Relaxed point defects in Mg2ZrO4 (C2/m)

Each is one defect in a periodic cell, named by the atoms that it adds and removes. Nearby atoms may have rearranged, and its site needn't be the most stable one. Unless it was free, the lattice is the bulk crystal's, which may come from another functional.

One interstitial Ag atom (AgMg36O72Zr18, charge +2, atomic moments summing to 0.9 μB), relaxed in r2SCAN:
127
Lattice="-10.951 6.667 -0.0061 -5.4755 -11.6673 -0.003 -8.3456 -1.6668 9.8884" pbc="T T T"
Zr -10.979 -6.697 0.023
Zr -10.768 -3.385 0.004
Ag -13.689 -2.499 -0.007
Zr -5.483 -1.656 0
Zr -10.95 3.334 -0.006
Zr -10.963 6.633 0.009
O -6.339 -9.985 1.018
O -11.821 -8.326 1.027
O -11.786 -4.962 1.024
O -6.335 -3.35 1.016
O -11.941 -1.719 0.987
O -6.346 0 1.02
O -11.814 1.661 1.019
O -11.816 5.024 1.016
O -6.344 -6.687 1.062
O -15.019 -1.694 1.522
O -9.623 -9.996 1.591
O -9.626 -6.653 1.601
O -15.075 -4.981 1.573
O -4.142 -5.013 1.577
O -9.613 -3.311 1.646
O -4.151 -1.668 1.592
O -9.688 -0.051 1.628
O -9.644 3.334 1.603
Mg -7.764 -10 2.39
Mg -13.249 -8.332 2.366
Mg -7.771 -6.662 2.415
Mg -13.203 -4.989 2.397
Mg -7.716 -3.35 2.399
Mg -7.766 -0.006 2.359
Mg -13.234 1.662 2.376
Mg -13.241 5.004 2.374
Mg -4.615 -3.342 2.548
Mg -15.58 0.011 2.546
Mg -10.096 -8.334 2.562
Mg -15.563 -6.656 2.571
Mg -10.098 -5.008 2.605
Mg -15.573 -3.346 2.577
Mg -13.161 -1.645 2.566
Mg -4.619 0.001 2.558
Mg -10.123 1.661 2.574
Mg -10.059 -1.673 2.679
O -8.237 -11.667 3.342
O -13.708 -6.661 3.336
O -8.206 -1.671 3.343
O -8.247 1.655 3.323
O -13.713 3.332 3.327
O -8.246 -8.335 3.354
O -8.243 -4.995 3.364
O -13.732 -3.336 3.376
O -13.761 0.016 3.372
O -11.531 -8.329 3.89
O -17.006 -6.665 3.894
O -11.538 -4.989 3.916
O -6.042 -3.354 3.887
O -17.009 -3.326 3.891
O -11.563 -1.653 3.904
O -17.002 -0.008 3.896
O -6.043 0.003 3.897
O -11.554 1.658 3.908
Zr -12.368 -9.987 4.89
Zr -12.385 -6.667 4.94
Zr -17.863 -4.999 4.933
Zr -17.861 -1.668 4.941
Zr -6.863 -1.696 4.906
Zr -12.394 3.35 4.924
Zr -6.903 -5.017 4.959
Zr -12.404 -3.346 4.991
Zr -12.433 0.031 4.977
O -13.233 -8.344 5.964
O -18.721 -6.659 5.978
O -7.767 -6.669 5.986
O -13.24 -5.005 5.99
O -18.715 -3.341 5.983
O -7.742 -3.324 5.975
O -13.253 -1.669 5.986
O -7.734 -0.013 5.979
O -13.254 1.688 5.996
O -11.04 -9.998 6.504
O -16.529 -8.339 6.516
O -11.063 -6.672 6.545
O -16.526 -5 6.526
O -16.535 -1.667 6.539
O -11.091 0.005 6.54
O -16.535 1.669 6.55
O -16.486 4.985 6.505
O -11.048 -3.321 6.559
Mg -9.238 0.007 7.205
Mg -11.611 -11.688 7.314
Mg -14.673 -8.326 7.276
Mg -20.143 -6.677 7.329
Mg -9.208 -6.677 7.31
Mg -14.676 -5 7.318
Mg -20.151 -3.32 7.298
Mg -9.173 -3.327 7.309
Mg -14.678 -1.668 7.325
Mg -14.681 1.675 7.335
Mg -11.569 -8.344 7.483
Mg -17.001 -6.672 7.465
Mg -11.522 -5.001 7.514
Mg -17.009 -3.335 7.49
Mg -11.531 -1.66 7.523
Mg -17.006 -0.004 7.503
Mg -11.581 1.684 7.484
Mg -17.012 3.339 7.501
O -15.16 -10.023 8.235
O -15.145 -6.681 8.279
O -9.651 -5 8.281
O -15.149 -3.338 8.289
O -20.649 -1.686 8.302
O -9.608 -1.616 8.255
O -15.145 0.002 8.291
O -15.154 3.347 8.306
O -20.704 -4.972 8.352
O -18.428 -6.646 8.818
O -12.831 -11.615 8.894
O -12.986 -8.371 8.856
O -12.951 -5.008 8.853
O -18.433 -3.348 8.862
O -12.951 -1.666 8.863
O -18.431 -0.023 8.861
O -12.962 1.683 8.867
O -18.432 3.34 8.858
Zr -14.004 -9.949 9.877
Zr -13.792 -6.637 9.857
Zr -19.285 -1.632 9.868
Zr -13.814 -0.01 9.883

One interstitial S atom (Mg18O36SZr9, charge -2), loosely relaxed in r2SCAN:
64
Lattice="-6.9105 -5.0003 4.9427 6.9105 -5.0003 -4.9427 9.5159 0 4.9518" pbc="T T T"
O 7.965 -5.123 -3.109
Mg 4.635 -6.618 -2.681
Mg 9.952 -4.97 -2.667
Mg 4.662 -3.335 -2.585
O 4.173 -5.008 -1.637
O 6.309 -3.334 -1.017
O 6.308 -6.689 -0.904
O 11.855 -5.006 -0.931
Zr 0.098 -6.701 -0.039
Zr 10.917 -6.683 0.035
Zr 5.498 -5.003 0.013
Zr -0.056 -3.337 0.048
Zr 5.212 -8.333 0.054
S 2.633 -8.32 0.275
O -0.938 -5.007 0.884
O -0.937 -1.667 0.887
O -0.822 -8.337 0.995
O 10.095 -5.004 1.066
O 4.608 -3.332 1.052
O 4.664 -6.487 1.18
O 6.655 -8.332 1.637
O 6.859 -4.957 1.582
O 12.29 -3.334 1.621
O 6.856 -1.708 1.582
O 12.209 -6.712 1.671
O 1.266 -3.335 1.692
O 1.049 -6.549 1.839
Mg 3.043 -6.7 2.277
Mg -2.278 -5.053 2.256
Mg 8.551 -8.336 2.35
Mg 8.678 -5.001 2.408
Mg 3.198 -3.334 2.38
Mg 8.676 -1.667 2.406
Mg 0.782 -8.337 2.583
Mg 6.284 -6.617 2.574
Mg 11.804 -4.998 2.571
Mg 6.34 -3.333 2.573
Mg 0.827 -4.92 2.761
Mg 0.826 -1.749 2.759
O -2.463 -3.338 3.057
O -2.737 -6.661 3.303
O 2.751 -5.017 3.324
O 8.219 -3.334 3.345
O 2.75 -1.653 3.326
O 2.67 -8.337 3.404
O 8.139 -6.619 3.382
O 10.078 -8.34 3.586
O 10.433 -4.999 3.946
O 4.938 -3.335 3.95
O 10.431 -1.671 3.946
O 4.943 -6.664 4.01
O -0.597 -4.975 4.045
Zr 4.064 -8.335 4.928
Zr -6.818 -4.972 4.902
Zr -1.411 -6.663 4.953
Zr 4.005 -4.987 4.976
O 2.967 -3.336 5.775
O 3.184 -6.666 6.009
O -2.25 -5.175 6.119
O 5.297 -4.959 6.611
Mg 4.891 -6.672 7.513
Mg -0.629 -5.048 7.515
Mg 5.009 -3.336 7.724
O 1.224 -5.053 8.325

One interstitial S atom (Mg18O36SZr9), loosely relaxed in r2SCAN:
64
Lattice="-6.9105 -5.0003 4.9427 6.9105 -5.0003 -4.9427 9.5159 0 4.9518" pbc="T T T"
O 8.149 -5.058 -3.324
Mg 4.622 -6.696 -2.565
Mg 10.018 -5.04 -2.583
Mg 4.618 -3.354 -2.586
O 4.079 -5.014 -1.625
O 6.252 -6.568 -1.094
O 6.225 -3.373 -1.057
O 11.76 -5.047 -1.046
Zr 5.495 -8.316 0.004
Zr 5.436 -5.046 -0.033
Zr 10.922 -3.376 -0.016
Zr 5.265 -1.789 0.067
O -0.891 -8.359 0.992
O 4.569 -6.719 0.955
O 10.079 -5.039 1.031
O 4.563 -3.393 1.037
O -0.882 -1.762 0.994
O -0.763 -5.035 1.06
O 1.485 -3.293 1.353
O 1.368 -6.769 1.503
O 12.257 -6.729 1.6
O 6.754 -5.048 1.603
O 12.261 -3.343 1.591
O 6.661 -8.3 1.724
O 6.681 -1.779 1.671
Mg -2.375 -4.998 2.126
Mg 1.004 -4.995 2.249
Mg 3.205 -6.771 2.329
Mg 8.644 -5.052 2.348
Mg 8.575 -8.383 2.365
Mg 3.21 -3.316 2.378
Mg 8.602 -1.707 2.364
Mg 11.774 -5.035 2.528
Mg 0.79 -8.356 2.583
Mg 6.286 -6.653 2.642
Mg 6.295 -3.428 2.622
Mg 0.807 -1.806 2.569
O 2.819 -5.042 3.138
O -2.699 -6.59 3.241
O 2.664 -8.383 3.346
O 8.166 -6.697 3.349
O -2.704 -3.446 3.281
O 8.18 -3.393 3.318
O 2.669 -1.701 3.349
O 0.188 -3.965 3.707
O 10.356 -8.408 3.886
O 4.833 -6.71 3.918
O 10.358 -5.063 3.867
O 4.845 -3.366 3.921
O 10.351 -1.668 3.858
S 0.453 -5.325 4.727
Zr 9.536 -6.74 4.889
Zr 3.861 -5.038 4.909
Zr 9.552 -3.353 4.87
Zr 4.009 -1.712 4.942
Zr 9.474 -0.053 4.954
O -2.409 -5.036 5.895
O 3.082 -3.361 5.95
O 3.127 -6.723 5.968
O 5.289 -5.02 6.446
Mg 4.856 -6.671 7.452
Mg -0.641 -5.043 7.503
Mg 4.877 -3.388 7.501
O 1.219 -5.051 8.287

One interstitial S atom (Mg18O36SZr9, charge +2), loosely relaxed in r2SCAN:
64
Lattice="-6.9105 -5.0003 4.9427 6.9105 -5.0003 -4.9427 9.5159 0 4.9518" pbc="T T T"
O 8.551 -4.924 -3.563
Mg 4.627 -6.63 -2.594
Mg 4.619 -3.346 -2.604
Mg 10.209 -4.996 -2.277
O 4.173 -4.992 -1.6
O 6.417 -6.627 -1.022
O 11.771 -4.988 -1.033
O 6.394 -3.326 -1.006
Zr 5.639 -8.206 -0.065
Zr -0.01 -6.64 0.008
Zr 10.915 -6.682 0.062
Zr 5.434 -4.964 0.051
Zr 10.911 -3.281 0.077
O 4.658 -6.652 1.022
O -0.852 -4.981 1.038
O 4.603 -3.303 1.005
O -0.775 -8.407 1.086
O 10.08 -4.993 1.063
O -0.752 -1.567 1.111
O 12.293 -6.655 1.599
O 1.324 -6.642 1.587
O 6.775 -4.97 1.633
O 1.346 -3.334 1.575
O 12.265 -3.315 1.628
O 6.717 -8.367 1.662
O 6.674 -1.577 1.658
Mg 8.641 -8.289 2.349
Mg -2.293 -4.987 2.342
Mg 8.618 -1.678 2.333
Mg 3.197 -6.674 2.358
Mg 8.636 -4.982 2.393
Mg 3.201 -3.32 2.39
Mg 0.859 -8.278 2.546
Mg 0.87 -1.691 2.51
Mg 6.295 -6.641 2.605
Mg 0.865 -4.987 2.571
Mg 11.799 -4.993 2.589
Mg 6.292 -3.303 2.605
O -2.707 -6.663 3.31
O 2.722 -4.999 3.334
O -2.722 -3.319 3.349
O 2.669 -8.315 3.389
O 8.168 -6.668 3.362
O 8.161 -3.298 3.364
O 2.655 -1.659 3.381
O 10.362 -8.306 3.911
O 4.876 -6.674 3.933
O 10.361 -4.993 3.926
O 4.854 -3.305 3.914
O 10.347 -1.669 3.908
O -0.544 -4.971 3.981
Zr -1.363 -6.731 4.864
Zr 4.037 -4.999 4.928
Zr 9.543 -3.343 4.929
S -4.102 -4.335 5.15
O -2.691 -5.002 5.801
O 3.141 -6.64 5.978
O 3.172 -3.324 6.001
O 5.366 -4.988 6.538
Mg 4.869 -3.325 7.471
Mg 4.907 -6.632 7.554
Mg -0.543 -4.974 7.667
O 1.299 -4.984 8.25
Zr 2.522 -5.013 9.788

One interstitial S atom (Mg18O36SZr9, charge +4), loosely relaxed in r2SCAN:
64
Lattice="-6.9105 -5.0003 4.9427 6.9105 -5.0003 -4.9427 9.5159 0 4.9518" pbc="T T T"
O 8.194 -4.996 -3.267
Mg 4.61 -6.573 -2.581
Mg 4.581 -3.354 -2.65
Mg 10.025 -4.978 -2.414
O 4.167 -4.976 -1.582
O 6.333 -6.691 -1.067
O 11.714 -4.984 -1.142
O 6.39 -3.337 -0.971
O 1.703 -8.937 -0.838
S 2.946 -8.462 -0.066
Zr 5.535 -1.815 -0.074
Zr 10.887 -3.303 0.039
Zr 5.779 -8.212 0.052
Zr -0.172 -6.505 0.142
Zr 5.408 -4.984 0.075
Zr -0.041 -0.141 0.116
O -0.834 -8.348 0.964
O 4.655 -6.702 1.012
O -0.959 -4.95 1.042
O 10.116 -5.014 1.038
O 4.594 -3.316 1.009
O -0.887 -1.705 1.043
O 12.331 -6.651 1.568
O 1.252 -6.631 1.612
O 6.777 -5.018 1.642
O 1.294 -3.353 1.613
O 12.262 -3.338 1.585
O 6.732 -8.394 1.745
O 6.656 -1.522 1.662
Mg 8.625 -8.339 2.234
Mg 8.678 -5.002 2.35
Mg 8.67 -1.645 2.328
Mg 3.184 -6.663 2.378
Mg -2.298 -5.056 2.423
Mg 3.177 -3.336 2.38
Mg 0.839 -8.309 2.581
Mg 0.86 -4.974 2.629
Mg 11.776 -4.998 2.569
Mg 6.345 -3.305 2.611
Mg 0.871 -1.696 2.569
Mg 6.376 -6.639 2.699
O -2.74 -6.707 3.347
O 8.32 -6.749 3.305
O 8.227 -3.305 3.297
O 2.663 -8.282 3.378
O 2.71 -5.002 3.354
O 2.677 -1.694 3.374
O -3.014 -3.231 3.605
O 4.894 -6.68 3.91
O -0.695 -4.924 3.927
O 4.886 -3.321 3.902
O 10.373 -5.051 3.965
O 10.421 -1.701 3.978
Zr 4.088 -5.032 4.878
Zr 9.597 -3.338 4.886
Zr 4.035 -1.643 4.904
O -3.096 -4.578 5.527
O 3.203 -6.629 5.991
O 3.23 -3.329 6.024
O 5.462 -5.012 6.492
Mg 4.828 -3.351 7.18
Mg 4.881 -6.658 7.501
Mg -0.437 -5.005 7.828
O 1.473 -4.933 8.271

One interstitial S atom (Mg18O36SZr9, charge -1, atomic moments summing to 0.8 μB), loosely relaxed in r2SCAN:
64
Lattice="-6.9105 -5.0003 4.9427 6.9105 -5.0003 -4.9427 9.5159 0 4.9518" pbc="T T T"
O 8.159 -5.039 -3.297
Mg 4.638 -6.649 -2.595
Mg 10.035 -4.993 -2.571
Mg 4.634 -3.347 -2.581
O 4.165 -4.998 -1.609
O 6.288 -6.662 -0.977
O 11.783 -5.006 -1.011
O 6.311 -3.354 -0.991
Zr 5.294 -8.337 0
Zr 0.133 -6.692 0.027
Zr 10.916 -6.682 0.025
Zr 5.483 -4.992 0.035
Zr 10.941 -3.345 0.014
Zr 5.477 -1.665 0.007
S 2.713 -7.61 0.077
O -0.929 -5.037 0.873
O -0.852 -8.369 1.012
O -0.892 -1.68 1.005
O 10.083 -5.014 1.063
O 4.592 -3.334 1.057
O 4.664 -6.532 1.204
O 6.717 -8.332 1.596
O 12.262 -6.683 1.617
O 6.835 -4.993 1.618
O 12.268 -3.348 1.618
O 6.79 -1.692 1.607
O 1.268 -3.342 1.662
O 0.99 -6.573 1.937
Mg -2.285 -5.12 2.214
Mg 8.617 -8.365 2.382
Mg 3.065 -6.667 2.412
Mg 8.676 -5.024 2.43
Mg 3.174 -3.326 2.385
Mg 8.642 -1.682 2.393
Mg 0.789 -8.369 2.61
Mg 6.322 -6.666 2.599
Mg 11.811 -5.019 2.592
Mg 6.315 -3.343 2.583
Mg 0.799 -1.68 2.619
Mg 0.821 -4.897 2.778
O -2.472 -3.43 3.033
O -2.753 -6.684 3.317
O 2.666 -8.347 3.389
O 8.223 -6.694 3.384
O 2.72 -4.982 3.366
O 8.178 -3.341 3.358
O 2.688 -1.671 3.358
O 10.258 -8.488 3.757
O 10.402 -4.98 3.932
O 4.906 -3.336 3.942
O 10.36 -1.694 3.925
O 4.911 -6.68 3.983
O -0.574 -4.987 4.075
Zr 9.46 -0.043 4.938
Zr 4.021 -5.003 4.97
Zr 9.469 -3.369 4.976
O 3.096 -3.343 5.915
O 3.15 -6.68 5.99
O -2.336 -5.071 6.017
O 5.321 -5.03 6.57
Mg 4.862 -6.694 7.534
Mg -0.65 -5.012 7.483
Mg 4.991 -3.354 7.554
O 1.191 -5.042 8.304

One interstitial S atom (Mg18O36SZr9, charge +1, atomic moments summing to 0.8 μB), loosely relaxed in r2SCAN:
64
Lattice="-6.9105 -5.0003 4.9427 6.9105 -5.0003 -4.9427 9.5159 0 4.9518" pbc="T T T"
O 8.174 -5.012 -3.176
Mg 4.632 -6.571 -2.688
Mg 4.632 -3.326 -2.632
Mg 10.04 -5.011 -2.324
O 4.187 -4.974 -1.626
O 11.724 -4.99 -1.081
O 6.382 -6.646 -0.967
O 6.369 -3.311 -0.989
Zr 5.521 -8.204 -0.055
Zr 0.011 -6.651 -0.005
Zr 10.91 -6.669 0.033
Zr 5.447 -4.967 0.037
O -0.813 -8.338 1.016
O 4.623 -6.618 1.038
O -0.838 -5.001 1.017
O 10.075 -4.983 1.045
O 4.611 -3.312 1.023
O -0.797 -1.629 1.021
O 6.692 -8.378 1.647
O 1.313 -6.641 1.611
O 12.287 -6.613 1.569
O 6.786 -4.972 1.626
O 1.328 -3.341 1.596
O 12.278 -3.312 1.6
O 6.705 -1.573 1.674
Mg 8.64 -8.318 2.35
Mg -2.273 -5.007 2.306
Mg 3.177 -6.667 2.371
Mg 8.654 -4.983 2.392
Mg 3.19 -3.331 2.383
Mg 8.66 -1.65 2.397
Mg 0.83 -8.288 2.58
Mg 6.307 -6.647 2.591
Mg 0.841 -4.987 2.587
Mg 11.799 -4.972 2.576
Mg 6.306 -3.303 2.6
Mg 0.823 -1.72 2.586
O -2.608 -3.27 3.137
O -2.699 -6.664 3.303
O 8.192 -6.678 3.331
O 2.709 -4.996 3.348
O 2.665 -8.284 3.405
O 8.171 -3.306 3.354
O 2.653 -1.72 3.415
O 10.482 -8.276 3.932
O 4.885 -6.665 3.926
O 10.374 -4.984 3.907
O 4.875 -3.314 3.923
O 10.389 -1.685 3.905
O -0.571 -4.965 3.992
Zr -1.367 -6.709 4.891
Zr -6.805 -5.005 4.934
Zr 4.038 -4.999 4.928
Zr 9.528 -3.335 4.94
Zr 3.995 -8.292 4.992
S -3.945 -4.287 5.031
O -2.677 -5.109 5.836
O 3.15 -6.641 5.983
O 3.193 -3.327 6.014
O 5.378 -5.002 6.521
Mg 4.92 -3.306 7.42
Mg 4.923 -6.643 7.535
Mg -0.511 -4.973 7.707
O 1.353 -4.964 8.323

One interstitial S atom (Mg18O36SZr9, charge +3, atomic moments summing to 0.7 μB), loosely relaxed in r2SCAN:
64
Lattice="-6.9105 -5.0003 4.9427 6.9105 -5.0003 -4.9427 9.5159 0 4.9518" pbc="T T T"
O 8.658 -4.896 -3.682
Mg 4.621 -6.633 -2.577
Mg 4.605 -3.332 -2.591
Mg 10.206 -4.99 -2.226
O 4.174 -4.985 -1.599
O 6.419 -6.607 -1.007
O 11.768 -4.982 -1.034
O 6.406 -3.334 -0.989
Zr 5.672 -8.2 -0.086
Zr 5.59 -1.763 -0.093
Zr 0.026 -6.633 -0.007
Zr 0.056 -3.341 -0.035
Zr 10.919 -6.673 0.063
Zr 5.387 -4.976 0.079
Zr 10.901 -3.282 0.084
O 4.618 -6.686 0.996
O -0.825 -4.995 1.034
O 4.593 -3.287 0.999
O -0.76 -8.401 1.124
O 10.077 -4.989 1.06
O -0.738 -1.563 1.141
O 1.367 -6.649 1.565
O 12.3 -6.646 1.587
O 1.355 -3.341 1.57
O 12.266 -3.31 1.618
O 6.702 -8.369 1.662
O 6.745 -4.98 1.652
O 6.66 -1.573 1.663
Mg 8.625 -8.289 2.307
Mg -2.284 -4.987 2.328
Mg 8.61 -1.675 2.311
Mg 3.217 -6.657 2.399
Mg 8.625 -4.983 2.382
Mg 3.203 -3.318 2.398
Mg 0.85 -1.746 2.543
Mg 0.845 -8.234 2.561
Mg 6.305 -6.649 2.631
Mg 0.869 -4.996 2.555
Mg 11.809 -4.99 2.581
Mg 6.297 -3.303 2.622
O -2.725 -6.645 3.344
O 2.646 -8.32 3.383
O 8.197 -6.686 3.354
O 2.711 -4.988 3.353
O -2.73 -3.326 3.371
O 8.18 -3.288 3.358
O 2.638 -1.65 3.37
O 4.855 -6.673 3.921
O 10.377 -4.99 3.919
O 4.844 -3.296 3.912
O 10.363 -1.619 3.942
O 10.412 -8.37 3.96
O -0.54 -4.98 3.978
Zr 4.043 -4.991 4.929
S -4.111 -4.537 5.071
O -2.762 -4.883 5.808
O 3.153 -6.639 5.988
O 3.189 -3.312 6.012
O 5.371 -4.982 6.54
Mg 4.886 -6.632 7.531
Mg 4.859 -3.312 7.451
Mg -0.555 -4.973 7.67
O 1.28 -4.976 8.226
Zr 2.424 -4.999 9.799

One interstitial P atom (Mg18O36PZr9, charge -3), loosely relaxed in r2SCAN:
64
Lattice="-6.9105 -5.0003 4.9427 6.9105 -5.0003 -4.9427 9.5159 0 4.9518" pbc="T T T"
O 7.941 -5.139 -3.039
Mg 4.651 -6.617 -2.7
Mg 9.926 -4.956 -2.661
Mg 4.678 -3.336 -2.61
O 4.191 -5.006 -1.658
O 6.31 -3.334 -1.017
O 6.295 -6.707 -0.877
O 11.852 -5.003 -0.928
Zr 0.204 -6.742 -0.044
Zr 10.902 -6.683 0.03
Zr 5.508 -5.009 0.008
Zr 5.118 -8.332 0.076
Zr -0.043 -3.335 0.053
P 2.498 -8.328 0.261
O -0.882 -4.993 0.917
O -0.885 -1.68 0.918
O -0.816 -8.335 0.969
O 10.095 -5.012 1.071
O 4.617 -3.334 1.054
O 4.637 -6.45 1.189
O 6.601 -8.332 1.65
O 12.23 -6.711 1.637
O 6.87 -4.958 1.581
O 12.291 -3.334 1.627
O 6.869 -1.709 1.581
O 1.3 -3.334 1.688
O 1.029 -6.533 1.906
Mg -2.259 -5.054 2.239
Mg 8.514 -8.335 2.334
Mg 3.018 -6.713 2.286
Mg 8.693 -5.008 2.44
Mg 3.209 -3.334 2.382
Mg 8.691 -1.661 2.438
Mg 0.785 -8.336 2.582
Mg 6.284 -6.611 2.58
Mg 11.818 -5.009 2.572
Mg 6.344 -3.334 2.564
Mg 0.798 -4.893 2.763
Mg 0.798 -1.777 2.764
O -2.439 -3.338 3.03
O -2.718 -6.664 3.283
O 2.744 -5.014 3.328
O 2.745 -1.655 3.329
O 8.142 -6.625 3.379
O 8.205 -3.334 3.359
O 2.644 -8.337 3.466
O 10.057 -8.337 3.489
O 10.433 -4.979 3.921
O 4.936 -3.333 3.937
O 10.433 -1.688 3.921
O 4.933 -6.667 4.01
O -0.612 -4.961 4.069
Zr 4.061 -8.336 4.936
Zr -1.402 -6.656 4.95
Zr -6.706 -4.93 4.897
Zr 3.988 -4.984 4.971
O 2.943 -3.335 5.741
O 3.186 -6.656 6.013
O -2.273 -5.216 6.133
O 5.32 -4.959 6.576
Mg 4.907 -6.661 7.514
Mg -0.626 -5.054 7.522
Mg 5.022 -3.337 7.705
O 1.232 -5.046 8.321

One interstitial P atom (Mg18O36PZr9, charge -1), loosely relaxed in r2SCAN:
64
Lattice="-6.9105 -5.0003 4.9427 6.9105 -5.0003 -4.9427 9.5159 0 4.9518" pbc="T T T"
O 8.128 -5.082 -3.309
Mg 10.011 -5.057 -2.618
Mg 4.62 -3.369 -2.561
Mg 4.625 -6.694 -2.539
O 4.036 -5.017 -1.597
O 6.224 -6.525 -1.108
O 6.217 -3.411 -1.088
O 11.788 -5.059 -1.039
Zr 5.397 -5.037 -0.007
Zr 10.943 -3.393 -0.028
Zr 5.373 -1.732 0.018
O -0.906 -8.364 0.987
O 4.589 -6.728 0.962
O 10.08 -5.048 1.033
O 4.603 -3.345 1.025
O -0.904 -1.771 0.986
O -0.768 -5.037 1.076
O 1.495 -3.304 1.325
O 1.375 -6.782 1.482
O 12.273 -6.731 1.603
O 6.747 -5.038 1.615
O 12.28 -3.361 1.581
O 6.693 -1.784 1.691
O 6.633 -8.265 1.772
Mg -2.423 -5.012 2.085
Mg 3.213 -6.795 2.303
Mg 8.636 -5.052 2.348
Mg 0.996 -5.004 2.264
Mg 3.231 -3.299 2.336
Mg 8.541 -8.38 2.361
Mg 8.583 -1.703 2.37
Mg 11.758 -5.042 2.517
Mg 0.795 -8.359 2.596
Mg 6.269 -3.421 2.629
Mg 0.809 -1.868 2.625
Mg 6.243 -6.624 2.663
O 2.875 -5.041 3.052
O -2.695 -6.591 3.223
O 2.676 -8.404 3.327
O -2.678 -3.468 3.265
O 8.166 -3.398 3.33
O 2.686 -1.701 3.337
O 8.147 -6.689 3.365
O 0.35 -3.821 3.736
O 10.36 -8.41 3.897
O 4.791 -6.704 3.944
O 10.341 -5.069 3.861
O 4.819 -3.381 3.937
O 10.35 -1.671 3.865
P 0.591 -5.233 4.742
Zr 9.527 -6.75 4.891
Zr 3.681 -5.053 4.933
Zr 9.546 -3.353 4.876
Zr -1.331 -3.346 4.92
Zr 4.031 -1.725 4.93
Zr 9.467 -0.062 4.963
O -2.412 -5.038 5.889
O 3.137 -6.799 6.012
O 3.084 -3.304 5.985
O 5.218 -5.027 6.434
Mg 4.845 -6.69 7.437
Mg -0.65 -5.039 7.464
Mg 4.868 -3.392 7.491
O 1.211 -5.044 8.304

One interstitial P atom (Mg18O36PZr9, charge +1), loosely relaxed in r2SCAN:
64
Lattice="-6.9105 -5.0003 4.9427 6.9105 -5.0003 -4.9427 9.5159 0 4.9518" pbc="T T T"
O 8.52 -4.9 -3.436
Mg 4.659 -6.609 -2.645
Mg 4.655 -3.361 -2.64
Mg 10.207 -5.009 -2.259
O 4.186 -4.99 -1.619
O 6.37 -6.667 -1
O 11.783 -4.997 -1.037
O 6.403 -3.326 -1.011
Zr 5.466 -8.207 -0.029
Zr 5.465 -4.949 0.026
Zr 0.009 -3.33 -0.003
Zr 10.91 -6.689 0.07
O -0.864 -4.962 1.035
O 4.618 -3.32 1.019
O -0.74 -8.412 1.05
O 4.653 -6.567 1.066
O 10.086 -4.991 1.067
O -0.709 -1.538 1.074
O 1.29 -6.619 1.612
O 12.294 -6.649 1.593
O 6.809 -4.957 1.605
O 1.339 -3.322 1.594
O 12.285 -3.323 1.615
O 6.653 -8.374 1.672
O 6.708 -1.592 1.661
Mg 3.165 -6.674 2.346
Mg -2.295 -4.991 2.325
Mg 8.624 -8.264 2.364
Mg 8.644 -4.972 2.408
Mg 3.197 -3.313 2.389
Mg 8.644 -1.69 2.357
Mg 0.849 -1.67 2.538
Mg 0.863 -8.281 2.551
Mg 6.272 -6.62 2.582
Mg 0.839 -4.963 2.606
Mg 11.803 -4.991 2.595
Mg 6.288 -3.309 2.593
O -2.686 -3.302 3.241
O -2.667 -6.681 3.264
O 2.712 -4.996 3.336
O 2.682 -8.304 3.415
O 8.115 -6.637 3.371
O 8.139 -3.302 3.385
O 2.645 -1.67 3.413
O 10.309 -8.185 3.828
O 10.354 -1.742 3.845
O 4.884 -6.66 3.948
O 10.354 -4.982 3.923
O 4.857 -3.31 3.918
O -0.575 -4.953 4.007
Zr -1.367 -6.71 4.878
Zr 4.021 -4.997 4.933
Zr 4.015 -8.28 5.015
Zr 9.478 -6.641 4.958
P -4.099 -4.391 5.21
O -2.759 -5.265 5.788
O 3.134 -6.651 5.962
O 3.147 -3.322 5.985
O 5.352 -4.991 6.534
Mg 4.896 -3.323 7.496
Mg 4.948 -6.646 7.55
Mg -0.496 -4.991 7.691
O 1.365 -4.982 8.253
Zr 2.733 -4.998 9.731

One interstitial P atom (Mg18O36PZr9, charge +3), loosely relaxed in r2SCAN:
64
Lattice="-6.9105 -5.0003 4.9427 6.9105 -5.0003 -4.9427 9.5159 0 4.9518" pbc="T T T"
Mg 4.625 -6.638 -2.529
Mg 4.619 -3.334 -2.513
Mg 10.225 -5.016 -2.409
O 4.104 -5.002 -1.567
O 6.257 -3.334 -1.051
O 6.236 -6.692 -0.994
O 11.809 -5.018 -1.019
O 1.222 -8.34 -0.786
Zr 0.112 -3.329 -0.056
Zr 5.233 -8.332 0.037
Zr 10.954 -6.655 0.02
Zr 5.403 -4.994 0.04
Zr 5.4 -1.672 0.04
Zr 11.012 -3.334 0.083
P 2.192 -8.338 0.51
O -0.956 -8.336 0.915
O 4.595 -6.591 1.102
O -0.785 -5.085 1.117
O 10.114 -4.991 1.063
O 4.569 -3.334 1.057
O -0.785 -1.58 1.122
O 1.522 -9.601 1.332
O 1.525 -7.072 1.327
O 6.659 -8.333 1.569
O 12.308 -6.636 1.552
O 6.794 -4.975 1.61
O 1.29 -3.334 1.634
O 6.794 -1.691 1.609
O 12.285 -3.335 1.65
Mg 8.497 -8.335 2.084
Mg 8.634 -4.961 2.31
Mg 8.632 -1.708 2.31
Mg -2.286 -5.03 2.413
Mg 3.17 -3.335 2.421
Mg 3.315 -6.656 2.533
Mg 6.27 -6.647 2.518
Mg 11.791 -5.017 2.591
Mg 6.287 -3.334 2.596
Mg 0.768 -4.89 2.691
Mg 0.769 -1.774 2.687
Mg 0.893 -8.333 2.861
O 8.231 -6.728 3.233
O -2.789 -3.334 3.245
O 2.731 -8.336 3.411
O -2.807 -6.667 3.373
O 2.611 -5.051 3.366
O 8.19 -3.336 3.412
O 2.612 -1.622 3.368
O 4.9 -6.652 3.923
O -0.679 -4.977 3.948
O 4.807 -3.336 3.896
O 10.357 -5.036 3.962
O 10.358 -1.629 3.958
Zr 9.267 -6.606 4.905
Zr 9.265 -0.067 4.903
Zr 4.043 -5.016 4.963
O 3.202 -6.68 6.005
O -2.314 -5.077 6.048
O 3.239 -3.335 6.075
O 5.398 -5.032 6.492
Mg 4.92 -3.335 7.36
Mg 4.881 -6.652 7.529
Mg -0.643 -5.02 7.46
O 1.317 -4.943 8.174
